Relaxed point defects in PbCa15O16 (Im-3m)

Each is one defect in a periodic cell, named by the atoms that it adds and removes. Nearby atoms may have rearranged, and its site needn't be the most stable one. Unless it was free, the lattice is the bulk crystal's, which may come from another functional.

Ca in place of one O atom (Ca31O31Pb2, charge -3, atomic moments summing to 1.6 μB), loosely relaxed in r2SCAN:
64
Lattice="0 0 -9.6508 0 9.6508 0 9.6508 0 0" pbc="T T T"
O 7.045 0.038 -9.615
Ca 7.271 2.412 -9.632
Ca 2.405 2.536 -9.625
O 2.37 4.781 -9.605
Ca 9.561 4.827 -9.636
Ca 4.835 4.856 -9.634
Ca 7.232 7.309 -9.639
O 4.834 2.502 -9.542
O 9.474 6.987 -9.535
Ca 4.907 0.273 -9.383
Ca 2.132 6.953 -9.348
O 4.861 4.944 -7.383
Ca 0.009 2.314 -7.34
Ca 7.283 4.844 -7.281
Ca 4.79 7.307 -7.272
Ca 7.27 0.023 -7.242
O 4.834 0.114 -7.154
O 7.217 2.433 -7.222
O 2.45 2.475 -7.18
O 0.014 4.832 -7.214
O 7.191 7.258 -7.211
Ca 9.58 7.326 -7.218
Ca 2.406 0.03 -7.109
Ca 4.836 2.521 -7.135
Ca 2.385 4.806 -7.136
O 2.356 7.172 -7.126
O 9.497 9.64 -6.964
O 2.37 0.049 -4.865
O 7.39 4.736 -4.917
O 4.735 7.433 -4.949
Ca 4.835 0.021 -4.8
Ca 9.561 0.018 -4.832
O 0.015 2.44 -4.823
Ca 7.284 2.372 -4.811
Ca 2.385 2.519 -4.85
Pb 4.902 4.819 -4.836
Ca 9.632 4.843 -4.811
O 2.249 4.872 -4.782
Ca 7.258 7.25 -4.84
Ca 2.35 7.251 -4.821
O 9.611 7.252 -4.789
O 7.18 9.636 -4.812
O 4.861 2.273 -4.711
O 9.474 0.12 -2.671
Ca 2.13 0.307 -2.693
Ca 5.033 6.942 -2.711
O 2.356 2.529 -2.483
O 2.444 7.111 -2.545
O 4.862 9.637 -2.451
O 7.191 2.443 -2.397
Ca 2.351 4.835 -2.403
Ca 7.258 4.814 -2.404
O 9.611 4.866 -2.402
O 7.271 7.243 -2.411
Ca 7.232 0.014 -2.344
Ca 4.789 2.381 -2.348
Ca 9.579 2.437 -2.329
Ca 0.029 7.373 -2.283
O 4.735 4.704 -2.222
Ca 3.536 8.429 -1.226
O 9.498 2.695 -0.015
O 7.18 4.842 -0.019
O 4.862 7.204 -0.016
Pb 1.001 9.64 -0.029

Pb in place of one O atom (Ca30O31Pb3, charge +2), loosely relaxed in r2SCAN:
64
Lattice="0 0 -9.6508 0 9.6508 0 9.6508 0 0" pbc="T T T"
Ca 4.854 0.026 -9.628
O 7.151 0.087 -9.568
Ca 0.045 4.811 -9.638
O 2.462 4.83 -9.603
Ca 4.847 4.87 -9.638
O 7.278 4.863 -9.648
Ca 7.261 7.248 -9.636
O 4.881 7.261 -9.629
Ca 8.608 1.374 -8.281
O 6.987 2.393 -7.262
O 4.881 4.849 -7.337
Ca 4.813 2.426 -7.23
Ca 7.329 4.773 -7.234
O 0.206 4.97 -7.163
Ca 2.571 5.075 -7.209
Ca 0.017 7.241 -7.2
Ca 4.872 7.227 -7.225
O 7.251 7.187 -7.21
O 2.477 7.308 -7.229
Ca 2.417 9.559 -7.199
O 4.765 9.644 -7.208
O 9.637 9.483 -7.105
Ca 7.01 9.436 -7.043
Pb 0.743 2.758 -6.898
Ca 7.328 2.422 -4.883
Ca 0.044 0.02 -4.844
Ca 4.846 0.019 -4.783
O 7.277 0.009 -4.792
O 2.461 0.052 -4.826
O 4.881 2.32 -4.807
O 7.452 4.825 -4.83
Ca 0.091 4.903 -4.753
O 2.416 4.887 -4.769
Pb 4.906 4.852 -4.804
Ca 7.302 7.223 -4.78
O 0.057 7.26 -4.806
Ca 2.458 7.285 -4.779
O 4.88 7.367 -4.814
O 0.206 2.493 -4.686
Ca 2.571 2.446 -4.58
O 7.251 2.445 -2.468
Ca 0.045 7.175 -2.481
O 0.1 9.604 -2.547
Ca 2.535 9.641 -2.467
O 4.881 0.028 -2.393
Ca 7.26 0.019 -2.408
Ca 4.872 2.432 -2.428
Ca 0.018 2.457 -2.414
O 0.057 4.85 -2.396
Ca 2.458 4.874 -2.371
Ca 7.302 4.874 -2.432
O 2.472 7.266 -2.388
Ca 4.889 7.269 -2.388
O 7.293 7.264 -2.391
O 2.478 2.426 -2.346
O 4.879 4.843 -2.29
Pb 0.264 9.357 -0.299
O 9.637 2.55 -0.171
Ca 7.01 2.612 -0.22
Ca 2.415 2.457 -0.095
O 0.101 7.108 -0.052
O 4.764 2.447 -0.012
Ca 2.536 7.188 -0.013
O 2.543 9.639 -0.017

Pb in place of one O atom (Ca30O31Pb3, charge +4), loosely relaxed in r2SCAN:
64
Lattice="0 0 -9.6508 0 9.6508 0 9.6508 0 0" pbc="T T T"
Pb 0.101 0.026 -9.629
O 4.82 2.429 -9.63
Ca 2.401 2.491 -9.648
O 2.377 4.696 -9.649
Ca 4.824 4.8 -9.646
Ca 9.554 4.769 -9.65
O 9.566 7.119 -9.623
Ca 7.262 7.2 -9.649
Ca 2.1 6.788 -9.444
Ca 5.534 0.405 -9.234
O 4.785 4.865 -7.355
O 2.391 2.382 -7.273
O 7.175 2.355 -7.298
O 9.64 4.829 -7.253
O 2.373 7.239 -7.254
Ca 2.4 0.005 -7.165
O 4.818 0.023 -7.216
Ca 9.618 2.44 -7.215
Ca 4.792 2.484 -7.168
Ca 2.376 4.766 -7.172
Ca 7.219 4.838 -7.231
Ca 9.579 7.208 -7.18
Ca 4.8 7.263 -7.223
O 7.191 7.261 -7.241
O 9.635 9.648 -7.195
Ca 7.33 9.628 -7.077
O 2.374 0.005 -4.96
Ca 9.553 0.006 -4.885
Ca 2.375 2.483 -4.889
Ca 2.378 7.234 -4.895
Ca 4.822 0.009 -4.849
O 7.205 -0.001 -4.8
O 4.784 2.301 -4.788
Ca 7.219 2.424 -4.817
O 9.64 2.401 -4.825
Pb 4.825 4.818 -4.836
O 7.314 4.825 -4.83
Ca 9.617 4.839 -4.817
O 2.284 4.859 -4.796
Ca 7.24 7.228 -4.829
O 0.005 7.265 -4.794
O 4.782 7.359 -4.823
Ca 2.094 0.214 -2.87
Ca 7.26 0.007 -2.454
O 9.563 0.03 -2.534
Ca 4.93 7.122 -2.533
O 2.372 2.402 -2.413
Ca 4.8 2.429 -2.391
O 7.19 2.414 -2.395
Ca 9.576 2.473 -2.446
Ca 2.378 4.759 -2.421
Ca 7.24 4.827 -2.426
O 0.005 4.859 -2.391
O 7.219 7.242 -2.413
Ca 9.586 7.25 -2.404
O 4.781 4.832 -2.293
O 4.78 9.613 -2.289
O 2.471 7.515 -2.142
Pb 3.435 8.941 -0.725
O 9.636 2.459 -0.006
Ca 7.328 2.573 -0.026
O 7.204 4.853 -0.004
O 4.787 7.386 -0.041
O 7.584 9.647 -0.008

Pb in place of one O atom (Ca30O31Pb3, charge -2), loosely relaxed in r2SCAN:
64
Lattice="0 0 -9.6508 0 9.6508 0 9.6508 0 0" pbc="T T T"
Ca 7.227 2.463 -9.629
O 7.242 4.857 -9.649
O 0.002 6.963 -9.645
Ca 2.395 6.974 -9.647
Ca 7.27 7.218 -9.64
O 7.009 0.22 -9.437
Ca 0.022 2.351 -7.302
Ca 4.807 2.363 -7.29
O 4.841 4.833 -7.34
Ca 0.036 7.259 -7.27
Ca 4.812 7.284 -7.276
Ca 7.227 0.026 -7.193
O 7.238 2.465 -7.19
O 0 4.811 -7.237
Ca 2.403 4.819 -7.2
Ca 7.264 4.835 -7.244
O 7.25 7.235 -7.229
O 2.42 2.508 -7.146
O 2.43 7.131 -7.139
O 4.872 9.643 -7.128
O 9.561 9.634 -7.071
Ca 2.406 9.646 -6.976
Ca 9.605 0.001 -4.866
Ca 4.882 0.003 -4.814
O 7.242 0.007 -4.799
O 4.84 2.315 -4.82
O 0 2.417 -4.843
Ca 7.264 2.413 -4.82
Ca 2.403 2.454 -4.833
O 2.301 4.822 -4.832
Pb 4.854 4.82 -4.835
O 7.341 4.84 -4.817
Ca 9.647 4.808 -4.846
O 0.001 7.218 -4.84
Ca 2.41 7.192 -4.831
O 4.851 7.338 -4.823
Ca 7.264 7.255 -4.825
O 2.442 9.644 -4.832
O 0.001 0.009 -2.69
Ca 2.397 0.006 -2.683
O 2.431 2.514 -2.522
Ca 2.41 4.822 -2.461
O 2.433 7.13 -2.524
O 4.931 9.647 -2.475
Ca 7.27 0.016 -2.437
Ca 0.038 2.383 -2.394
Ca 4.813 2.38 -2.369
O 7.25 2.427 -2.42
O 0.001 4.814 -2.436
Ca 7.264 4.83 -2.402
Ca 0.041 7.231 -2.423
O 7.252 7.241 -2.415
Ca 4.815 7.272 -2.383
O 4.85 4.833 -2.318
Pb 9.415 9.471 -0.182
Pb 2.359 0 -0.001
O 4.872 2.526 -0.01
O 9.561 2.583 -0.019
Ca 2.408 2.681 -0.006
O 2.442 4.825 -0.01
Ca 4.881 4.841 -0.002
Ca 9.605 4.788 -0.003
O 4.932 7.18 -0.007
Ca 4.986 9.623 -0.03

Pb in place of one O atom (Ca30O31Pb3, charge -4), loosely relaxed in r2SCAN:
64
Lattice="0 0 -9.6508 0 9.6508 0 9.6508 0 0" pbc="T T T"
O 9.523 2.611 -9.646
Ca 2.505 2.717 -9.647
Pb 9.111 9.125 -9.646
Ca 4.81 9.636 -9.647
Ca 7.286 0.002 -7.277
Ca 0.071 2.323 -7.334
Ca 4.841 2.375 -7.275
O 4.858 4.828 -7.345
Ca 0.027 7.309 -7.294
O 7.243 2.442 -7.206
O 0.008 4.822 -7.224
Ca 2.394 4.846 -7.201
Ca 7.294 4.818 -7.238
O 7.187 7.162 -7.166
Ca 4.836 7.266 -7.244
O 4.886 9.638 -7.177
O 2.487 2.562 -7.126
O 2.471 7.144 -7.13
Ca 2.425 9.646 -6.987
O 0.083 0.114 -6.914
Ca 4.918 0.004 -4.833
O 4.871 2.319 -4.829
Ca 2.381 2.443 -4.83
Ca 7.316 2.381 -4.826
O 0.013 2.467 -4.829
Ca 0.003 4.814 -4.826
O 2.311 4.84 -4.827
Pb 4.86 4.812 -4.828
O 7.349 4.8 -4.826
O -0.001 7.219 -4.832
Ca 2.394 7.21 -4.832
Ca 7.276 7.243 -4.827
O 4.838 7.339 -4.826
O 2.52 9.647 -4.84
O 7.242 9.634 -4.828
Ca 9.583 9.627 -4.834
O 0.098 0.092 -2.756
Ca 2.45 9.644 -2.689
O 2.501 2.562 -2.539
Ca 2.393 4.843 -2.457
O 2.473 7.141 -2.533
O 7.189 7.166 -2.48
O 4.888 9.64 -2.49
Ca 7.288 0.003 -2.374
Ca 4.844 2.377 -2.383
O 7.248 2.438 -2.444
O 0.013 4.815 -2.438
Ca 7.3 4.816 -2.421
Ca 0.037 7.325 -2.359
Ca 4.834 7.267 -2.413
Ca 0.086 2.295 -2.304
O 4.858 4.829 -2.318
Pb 2.04 0.092 -0.019
O 6.846 0.348 -0.001
Ca 7.229 2.482 -0.003
O 4.819 2.556 -0.004
O 7.23 4.838 -0.005
Ca 9.625 4.763 -0.007
O 2.462 4.858 -0.006
Ca 4.88 4.86 -0.005
O 0.111 6.853 -0.013
Ca 2.423 7.031 -0.002
Ca 7.189 7.144 -0.006
O 4.868 7.202 -0.001

Pb in place of one O atom (Ca30O31Pb3, charge +3, atomic moments summing to 0.6 μB), loosely relaxed in r2SCAN:
64
Lattice="0 0 -9.6508 0 9.6508 0 9.6508 0 0" pbc="T T T"
O 4.781 2.531 -9.646
Ca 5.916 0.997 -8.657
O 4.757 4.88 -7.368
O 7.142 2.342 -7.312
O 2.361 2.391 -7.263
Ca 7.197 4.837 -7.264
O 9.598 4.811 -7.277
O 2.361 7.251 -7.317
Ca 4.775 7.256 -7.259
Ca 9.611 2.411 -7.244
Ca 2.326 4.84 -7.24
O 7.192 7.23 -7.248
Ca 9.623 7.184 -7.233
O 4.781 0.009 -7.123
O 0.006 9.618 -7.123
Ca 2.377 9.638 -7.123
Ca 4.631 2.626 -7.028
Ca 7.442 9.463 -6.964
O 2.246 4.802 -4.853
O 7.283 4.801 -4.854
Ca 9.586 4.8 -4.853
Ca 2.345 7.193 -4.862
O 4.771 7.312 -4.862
O 2.346 9.628 -4.883
O 4.757 2.286 -4.774
Ca 2.326 2.415 -4.815
Ca 7.197 2.391 -4.817
O 9.598 2.377 -4.844
Pb 4.783 4.848 -4.806
Ca 7.208 7.189 -4.803
O 9.601 7.226 -4.847
Ca 4.805 9.63 -4.826
O 7.221 9.617 -4.76
Ca 9.603 9.626 -4.801
Ca 2.246 9.616 -2.684
Ca 9.622 2.422 -2.471
Ca 2.345 4.791 -2.461
Ca 7.207 4.852 -2.466
Ca 4.779 7.146 -2.51
Ca 9.583 7.195 -2.459
O 4.7 9.561 -2.482
O 9.578 9.63 -2.482
O 2.361 2.337 -2.404
Ca 4.775 2.397 -2.398
O 7.192 2.407 -2.425
O 9.601 4.808 -2.428
O 2.349 7.22 -2.433
O 7.168 7.227 -2.427
Ca 7.198 9.626 -2.403
O 4.771 4.794 -2.342
Pb 4.042 9.278 -0.376
Ca 7.442 2.691 -0.191
O 4.699 7.171 -0.094
O 7.57 0.003 -0.002
O 0.007 2.532 -0.037
Ca 2.378 2.531 -0.017
O 2.346 4.771 -0.027
Ca 4.805 4.828 -0.024
O 7.221 4.895 -0.038
Ca 9.603 4.854 -0.027
Ca 2.245 6.97 -0.037
O 9.578 7.173 -0.025
Ca 7.197 7.254 -0.028
Pb 0.139 9.63 -0.025

Pb in place of one O atom (Ca30O31Pb3, charge +1, atomic moments summing to 0.6 μB), loosely relaxed in r2SCAN:
64
Lattice="0 0 -9.6508 0 9.6508 0 9.6508 0 0" pbc="T T T"
Ca 4.859 0.032 -9.623
O 7.176 0.099 -9.556
Ca 0.039 4.828 -9.644
O 2.462 4.836 -9.607
Ca 4.85 4.863 -9.639
Ca 7.254 7.24 -9.643
O 4.877 7.266 -9.637
Ca 8.704 1.48 -8.175
O 4.874 4.87 -7.343
O 0.148 5.027 -7.299
Ca 4.811 2.435 -7.22
O 7.011 2.426 -7.228
Ca 7.345 4.784 -7.244
Ca 2.566 5.124 -7.219
Ca 0.005 7.245 -7.202
Ca 4.874 7.246 -7.229
O 7.231 7.19 -7.22
O 2.471 7.335 -7.237
Ca 2.396 9.577 -7.217
O 4.771 9.646 -7.212
Ca 7.048 9.448 -7.073
O 9.544 9.448 -7.058
Pb 1.04 2.75 -6.906
Ca 7.344 2.412 -4.87
Ca 0.039 0.013 -4.829
O 2.462 0.049 -4.821
Ca 4.85 0.017 -4.792
O 4.874 2.313 -4.785
Ca 0.118 4.821 -4.834
Pb 4.896 4.845 -4.81
O 7.473 4.817 -4.839
O 0.056 7.226 -4.811
Ca 7.307 7.21 -4.793
Ca 2.446 7.29 -4.78
O 4.873 7.362 -4.815
O 7.259 9.64 -4.787
O 2.454 4.946 -4.71
O 0.147 2.357 -4.628
Ca 2.565 2.436 -4.532
O 7.23 2.436 -2.464
Ca 0.046 7.162 -2.494
O 0.079 9.575 -2.514
Ca 2.52 9.631 -2.452
O 4.877 0.019 -2.389
Ca 7.254 0.013 -2.415
Ca 4.873 2.427 -2.41
Ca 0.005 2.454 -2.411
O 0.057 4.845 -2.43
Ca 2.446 4.876 -2.366
Ca 7.306 4.862 -2.446
O 2.476 7.266 -2.39
Ca 4.887 7.261 -2.395
O 7.285 7.258 -2.397
O 2.471 2.419 -2.321
O 4.872 4.84 -2.294
Pb 0.225 9.389 -0.266
Ca 7.048 2.582 -0.206
O 9.545 2.599 -0.207
Ca 2.395 2.441 -0.079
O 0.079 7.142 -0.081
O 2.556 9.599 -0.057
O 4.771 2.443 -0.009
O 7.259 4.869 -0.016
Ca 2.52 7.204 -0.025

Pb in place of one O atom (Ca30O31Pb3, charge -1, atomic moments summing to 0.7 μB), loosely relaxed in r2SCAN:
64
Lattice="0 0 -9.6508 0 9.6508 0 9.6508 0 0" pbc="T T T"
O 7.172 0.013 -9.642
Ca 4.799 2.372 -7.282
O 4.836 4.825 -7.344
Ca 7.246 4.824 -7.252
Ca 4.801 7.276 -7.279
Ca 7.248 0.001 -7.191
Ca 0.024 2.404 -7.25
O 7.246 2.417 -7.237
Ca 2.407 4.827 -7.196
O 9.643 4.823 -7.242
Ca 0.024 7.24 -7.247
O 7.246 7.233 -7.239
O 4.914 9.649 -7.18
O 2.411 2.507 -7.147
O 2.412 7.146 -7.147
O 9.596 9.647 -7.065
Ca 2.382 9.647 -6.964
O 2.434 0.001 -4.823
Ca 4.874 0.001 -4.828
O 7.244 -0.001 -4.827
Ca 9.603 -0.001 -4.828
O 4.835 2.311 -4.829
Ca 7.246 2.406 -4.832
O 9.643 2.413 -4.83
Ca 2.406 2.459 -4.828
O 2.29 4.827 -4.828
Pb 4.837 4.825 -4.831
O 7.331 4.825 -4.833
Ca 9.64 4.823 -4.833
Ca 2.407 7.192 -4.829
Ca 7.246 7.244 -4.831
O 9.643 7.234 -4.83
O 4.834 7.341 -4.829
Ca 2.391 0.002 -2.682
O 9.601 9.649 -2.592
O 4.915 -0.001 -2.471
Ca 7.249 0.001 -2.468
O 2.413 2.508 -2.509
Ca 2.406 4.826 -2.463
O 2.413 7.147 -2.508
Ca 0.023 2.407 -2.414
Ca 4.802 2.376 -2.379
O 7.246 2.417 -2.422
Ca 7.245 4.825 -2.414
O 9.643 4.824 -2.42
Ca 0.023 7.24 -2.415
O 7.246 7.234 -2.42
Ca 4.803 7.273 -2.381
O 4.834 4.826 -2.314
Pb 2.466 0.019 -0.006
O 4.915 2.476 -0.004
Ca 7.248 2.464 -0.004
O 9.597 2.589 -0.007
Ca 2.385 2.678 -0.007
O 2.435 4.818 -0.003
Ca 4.874 4.829 -0.004
O 7.244 4.828 -0.007
Ca 9.603 4.825 -0.006
Ca 2.388 6.957 -0.003
O 9.6 7.062 -0.005
O 4.914 7.183 -0.004
Ca 7.248 7.187 -0.003
Ca 5.055 9.649 -0.005
Pb 9.502 9.645 -0.009

Pb in place of one Ca atom (Ca29O32Pb3, charge +2), relaxed in r2SCAN:
64
Lattice="0 0 -9.6508 0 9.6508 0 9.6508 0 0" pbc="T T T"
Ca 0.002 2.386 -7.266
Ca 4.828 2.385 -7.264
Ca 2.436 4.825 -7.283
O 4.827 4.824 -7.313
Ca 7.217 4.825 -7.286
Ca 0.001 7.259 -7.265
Ca 4.826 7.26 -7.267
Ca 2.434 -0.001 -7.245
Ca 7.219 0.001 -7.243
O 2.404 2.424 -7.231
O 7.251 2.424 -7.232
O 2.404 7.227 -7.23
O 7.249 7.227 -7.231
O 4.827 9.648 -7.23
O 0.001 4.824 -7.124
O 0.001 9.647 -7.116
O 2.397 -0.001 -4.83
O 7.258 0 -4.829
O 4.828 2.341 -4.826
Ca 2.437 2.367 -4.829
Ca 7.219 2.368 -4.831
O 0.002 2.526 -4.829
Pb 0 4.821 -4.827
O 2.239 4.826 -4.826
Pb 4.826 4.823 -4.83
O 7.413 4.826 -4.829
O 0.002 7.12 -4.829
Ca 2.436 7.284 -4.829
O 4.826 7.306 -4.829
Ca 7.218 7.283 -4.83
Ca 0.002 9.649 -4.83
Ca 4.827 9.65 -4.83
O 0 0.001 -2.543
O 0.003 4.825 -2.53
Ca 2.432 -0.001 -2.416
Ca 7.218 0.001 -2.415
Ca 0.002 2.388 -2.395
O 2.405 2.423 -2.428
Ca 4.827 2.386 -2.389
O 7.249 2.424 -2.428
Ca 2.438 4.825 -2.367
Ca 7.22 4.824 -2.371
O 2.405 7.226 -2.428
O 7.251 7.226 -2.428
Ca 0.003 7.263 -2.39
Ca 4.827 7.262 -2.39
O 4.825 9.649 -2.429
O 4.827 4.824 -2.348
Ca 4.828 0 -0.004
Ca 2.435 2.408 -0.005
O 4.827 2.425 -0.001
Ca 7.22 2.409 -0.005
O 0.002 2.537 -0.005
Ca 0.002 4.824 -0.002
O 2.396 4.823 0
Ca 4.826 4.825 -0.005
O 7.257 4.823 -0.003
O 0.001 7.11 -0.001
Ca 2.433 7.237 -0.004
O 4.826 7.226 -0.003
Ca 7.218 7.237 -0.004
Pb 0.002 9.649 -0.004
O 2.516 9.647 -0.005
O 7.14 9.649 -0.003

Pb in place of one Ca atom (Ca29O32Pb3, charge +1, atomic moments summing to 0.9 μB), loosely relaxed in r2SCAN:
64
Lattice="0 0 -9.6508 0 9.6508 0 9.6508 0 0" pbc="T T T"
Ca 2.427 2.42 -9.65
Ca 7.229 2.418 -9.649
Pb 0.001 9.65 -9.649
Ca -0.001 2.401 -7.257
Ca 4.826 2.396 -7.269
O 0.002 4.827 -7.288
Ca 2.417 4.82 -7.287
O 4.827 4.828 -7.308
Ca 7.236 4.82 -7.285
Ca 0.001 7.251 -7.257
Ca 4.827 7.262 -7.265
O 4.829 0.003 -7.232
O 2.409 2.416 -7.229
O 7.241 2.416 -7.229
O 2.411 7.224 -7.231
O 7.242 7.226 -7.232
Ca 2.428 9.644 -7.244
Ca 7.23 9.645 -7.242
O 0.003 0 -7.131
O 2.423 0.001 -4.834
Ca 4.824 0 -4.826
O 7.225 0.001 -4.833
O 4.828 2.344 -4.834
O 0.003 2.364 -4.831
Ca 2.418 2.369 -4.824
Ca 7.238 2.371 -4.824
Pb 0.004 4.822 -4.83
O 2.405 4.826 -4.829
Pb 4.834 4.826 -4.826
O 7.257 4.826 -4.829
Ca 2.415 7.284 -4.826
O 4.824 7.307 -4.831
Ca 7.233 7.282 -4.826
O 9.65 7.281 -4.831
Ca 9.649 9.647 -4.825
O 0.004 0.001 -2.52
O 4.829 0.001 -2.421
Ca 0.002 2.4 -2.407
O 2.412 2.417 -2.42
Ca 4.828 2.393 -2.401
O 7.243 2.418 -2.419
Ca 2.415 4.821 -2.372
Ca 7.233 4.822 -2.374
O 9.65 4.825 -2.372
O 2.41 7.226 -2.422
O 7.242 7.228 -2.421
Ca 0.001 7.252 -2.406
Ca 4.826 7.261 -2.398
Ca 2.429 9.647 -2.426
Ca 7.23 9.648 -2.424
O 4.824 4.826 -2.345
O 2.524 0.002 -0.009
O 7.13 0.002 -0.006
O 4.828 2.412 -0.009
O 0.002 2.519 -0.007
Ca 0 4.823 -0.004
O 2.424 4.829 -0.004
Ca 4.825 4.817 0
O 7.227 4.827 -0.004
O 0.004 7.129 -0.005
Ca 2.428 7.238 0
O 4.829 7.222 -0.006
Ca 7.23 7.237 0
Ca 4.827 9.642 -0.001
